Relaxed structures: MgSc3O

One point defect at a time was put into MgSc3O: O vacancy; Sc vacancy; Mg-on-Sc antisite. The perfect cell has 40 atoms. Its lattice was held, and the atoms relaxed.

A neutral O vacancy in MgSc3O (Pm-3m), 40-atom cell, relaxed in r2SCAN:
{"group": "Pm-3m", "cell": {"a": 8.959}, "sites": [["Mg", "8g", 0.2499, 0.2499, 0.2499], ["O", "1b", 0.5, 0.5, 0.5], ["O", "3c", 0, 0.5, 0.5], ["O", "3d", 0, 0, 0.5], ["Sc", "6e", 0, 0, 0.2545], ["Sc", "6f", 0.2507, 0.5, 0.5], ["Sc", "12h", 0, 0.2505, 0.5]]}

A neutral O vacancy in MgSc3O (Pm-3m), 40-atom cell, relaxed in PBEsol:
{"group": "Pm-3m", "cell": {"a": 8.883}, "sites": [["Mg", "8g", 0.25, 0.25, 0.25], ["O", "1b", 0.5, 0.5, 0.5], ["O", "3c", 0, 0.5, 0.5], ["O", "3d", 0, 0, 0.5], ["Sc", "6e", 0, 0, 0.2547], ["Sc", "6f", 0.2507, 0.5, 0.5], ["Sc", "12h", 0, 0.2505, 0.5]]}

A neutral Sc vacancy in MgSc3O (Pm-3m), 40-atom cell, relaxed in r2SCAN:
{"group": "P4/mmm", "cell": {"a": 8.959, "c": 8.959}, "sites": [["Mg", "4j", 0.2514, 0.2514, 0], ["Mg", "4k", 0.2503, 0.2503, 0.5], ["O", "2g", 0, 0, 0.2645], ["O", "2h", 0.5, 0.5, 0.2505], ["O", "4i", 0, 0.5, 0.2502], ["Sc", "1b", 0, 0, 0.5], ["Sc", "1c", 0.5, 0.5, 0], ["Sc", "1d", 0.5, 0.5, 0.5], ["Sc", "2e", 0, 0.5, 0.5], ["Sc", "2f", 0, 0.5, 0], ["Sc", "8s", 0, 0.2478, 0.2453], ["Sc", "8t", 0.2491, 0.5, 0.2486]]}

A neutral Sc vacancy in MgSc3O (Pm-3m), 40-atom cell, relaxed in PBEsol:
{"group": "P4/mmm", "cell": {"a": 8.883, "c": 8.883}, "sites": [["Mg", "4j", 0.251, 0.251, 0], ["Mg", "4k", 0.2502, 0.2502, 0.5], ["O", "2g", 0, 0, 0.2637], ["O", "2h", 0.5, 0.5, 0.2506], ["O", "4i", 0, 0.5, 0.2501], ["Sc", "1b", 0, 0, 0.5], ["Sc", "1c", 0.5, 0.5, 0], ["Sc", "1d", 0.5, 0.5, 0.5], ["Sc", "2e", 0, 0.5, 0.5], ["Sc", "2f", 0, 0.5, 0], ["Sc", "8s", 0, 0.2482, 0.2461], ["Sc", "8t", 0.2488, 0.5, 0.2487]]}

A neutral Mg-on-Sc antisite in MgSc3O (Pm-3m), 40-atom cell, relaxed in r2SCAN:
{"group": "P4/mmm", "cell": {"a": 8.959, "c": 8.959}, "sites": [["Mg", "1a", 0, 0, 0], ["Mg", "4j", 0.2499, 0.2499, 0], ["Mg", "4k", 0.2504, 0.2504, 0.5], ["O", "2g", 0, 0, 0.2541], ["O", "2h", 0.5, 0.5, 0.2497], ["O", "4i", 0, 0.5, 0.251], ["Sc", "1b", 0, 0, 0.5], ["Sc", "1c", 0.5, 0.5, 0], ["Sc", "1d", 0.5, 0.5, 0.5], ["Sc", "2e", 0, 0.5, 0.5], ["Sc", "2f", 0, 0.5, 0], ["Sc", "8s", 0, 0.2504, 0.25], ["Sc", "8t", 0.2492, 0.5, 0.2496]]}

A neutral Mg-on-Sc antisite in MgSc3O (Pm-3m), 40-atom cell, relaxed in PBEsol:
{"group": "P4/mmm", "cell": {"a": 8.883, "c": 8.883}, "sites": [["Mg", "1a", 0, 0, 0], ["Mg", "4j", 0.25, 0.25, 0], ["Mg", "4k", 0.2504, 0.2504, 0.5], ["O", "2g", 0, 0, 0.2547], ["O", "2h", 0.5, 0.5, 0.25], ["O", "4i", 0, 0.5, 0.2507], ["Sc", "1b", 0, 0, 0.5], ["Sc", "1c", 0.5, 0.5, 0], ["Sc", "1d", 0.5, 0.5, 0.5], ["Sc", "2e", 0, 0.5, 0.5], ["Sc", "2f", 0, 0.5, 0], ["Sc", "8s", 0, 0.2508, 0.2507], ["Sc", "8t", 0.2492, 0.5, 0.2499]]}
